Relaxed surfaces of SnPbI4 (C2/m)

Miller indices refer to the conventional cell with roughly a = 14.0 Å, b = 4.5 Å, c = 7.8 Å, beta = 100.7°. A slab's termination, or an adsorbate's site, needn't be the most stable one. Unless it was free, the lattice is the bulk crystal's, which may come from another functional.

A (100) slab (8 I, 2 Pb and 2 Sn atoms), relaxed in r2SCAN+rVV10:
12
Lattice="4.5159 0 0 0 7.8236 0 0 0 25.2742" pbc="T T F"
I 0 2.572 7.21
I 2.258 6.555 7.232
Sn 0 0 9.093
Pb 2.258 3.912 9.093
I 2.258 1.269 10.954
I 0 5.251 10.976
I 0 0.037 14.32
I 2.258 3.878 14.298
Sn 2.258 1.306 16.181
Pb 0 5.218 16.181
I 0 2.575 18.042
I 2.258 6.557 18.064

A (40-1) slab (20 I, 5 Pb and 5 Sn atoms), relaxed in r2SCAN+rVV10 with the first 18 atoms held:
30
Lattice="4.5159 0 0 2.258 15.9974 0 0 0 34.5311" pbc="T T F"
I 2.258 13.714 12.461
Pb 2.258 10.521 12.958
I 2.258 7.327 13.455
I 2.258 1.17 14.143
Sn 4.516 14.027 14.691
I 4.516 10.887 15.24
I 4.516 4.731 15.927
Pb 4.516 1.537 16.425
I 2.258 14.341 16.922
I 2.258 8.184 17.609
Sn 2.258 5.044 18.158
I 2.258 1.903 18.706
I 4.516 11.744 19.394
Pb 4.516 8.551 19.891
I 4.516 5.357 20.388
I 2.258 15.198 21.076
Sn 2.258 12.057 21.624
I 2.258 8.917 22.173
I 4.51 3.147 7.297
I 2.257 6.523 8.986
Pb 2.253 3.487 9.395
I 4.516 10.155 10.688
Sn 4.516 6.936 11.272
I 4.509 3.925 11.836
I 2.262 2.725 22.828
Pb 4.515 15.655 23.301
I 4.516 12.394 23.849
Sn 4.519 3.145 25.233
I 4.516 0.186 25.628
I 2.261 3.313 27.285

A (201) slab (12 I, 3 Pb and 3 Sn atoms), relaxed in r2SCAN+rVV10 with the first 6 atoms held:
18
Lattice="4.5159 0 0 -2.258 11.5579 0 0 0 27.7724" pbc="T T F"
I 2.258 4.036 12.008
Sn 0 6.18 12.7
I 2.258 8.323 13.391
I 0 0.877 14.433
Pb 2.258 3.09 15.099
I 0 5.303 15.764
I 2.258 10.139 7.244
Sn 2.258 0.903 7.958
I 0 2.846 8.668
I 0 7.014 9.599
Pb 2.258 9.202 10.208
I 0 11.528 10.793
I 0 9.37 16.898
Sn 0 0.046 17.582
I 2.258 2.163 18.225
I 2.258 6.321 19.225
Pb 0 8.385 19.788
I 2.258 10.735 20.538

A (20-1) slab (24 I, 6 Pb and 6 Sn atoms), relaxed in r2SCAN+rVV10:
36
Lattice="9.0318 0 0 2.258 9.6293 0 0 0 31.6967" pbc="T T F"
Sn 2.265 9.577 7.497
I 9.039 2.914 7.708
I 4.52 3.243 7.896
I 4.42 9.13 9.34
I 9.139 9.154 9.345
Pb 2.352 2.659 10.059
Pb 6.691 2.682 10.057
I 2.238 5.795 10.766
I 6.799 5.833 10.763
I 4.524 2.125 12.312
I 9.037 2.218 12.353
Sn 4.52 5.317 12.978
Sn 9.034 5.264 12.951
I 4.513 8.406 13.571
I 9.034 8.447 13.604
I 2.287 4.784 15.153
I 6.751 4.785 15.16
Pb 2.258 7.943 15.848
Pb 6.774 7.943 15.848
I 4.539 1.472 16.537
I 9.002 1.474 16.544
I 4.514 7.44 18.093
I 9.034 7.481 18.125
Sn 6.77 0.94 18.719
Sn 2.256 0.994 18.746
I 2.253 4.04 19.343
I 6.766 4.133 19.385
I 4.49 0.424 20.933
I 9.052 0.463 20.93
Pb 4.599 3.576 21.639
Pb 8.938 3.598 21.638
I 4.409 6.733 22.351
I 9.128 6.756 22.356
I 6.77 3.015 23.801
I 2.25 3.344 23.989
Sn 2.251 6.31 24.2

A (100) slab (12 I, 3 Pb and 3 Sn atoms), relaxed in r2SCAN+rVV10 with the first 6 atoms held:
18
Lattice="4.5159 0 0 0 7.8236 0 0 0 32.3623" pbc="T T F"
I 0 0.037 14.32
I 2.258 3.878 14.298
Sn 2.258 1.306 16.181
Pb 0 5.218 16.181
I 0 2.575 18.042
I 2.258 6.557 18.064
I 0 2.572 7.21
I 2.258 6.555 7.232
Sn 0 0 9.093
Pb 2.258 3.912 9.093
I 2.258 1.269 10.954
I 0 5.251 10.976
I 2.258 1.342 21.408
I 0 5.184 21.386
Sn 0 2.611 23.269
Pb 2.258 6.523 23.269
I 2.258 3.88 25.13
I 0 0.039 25.152
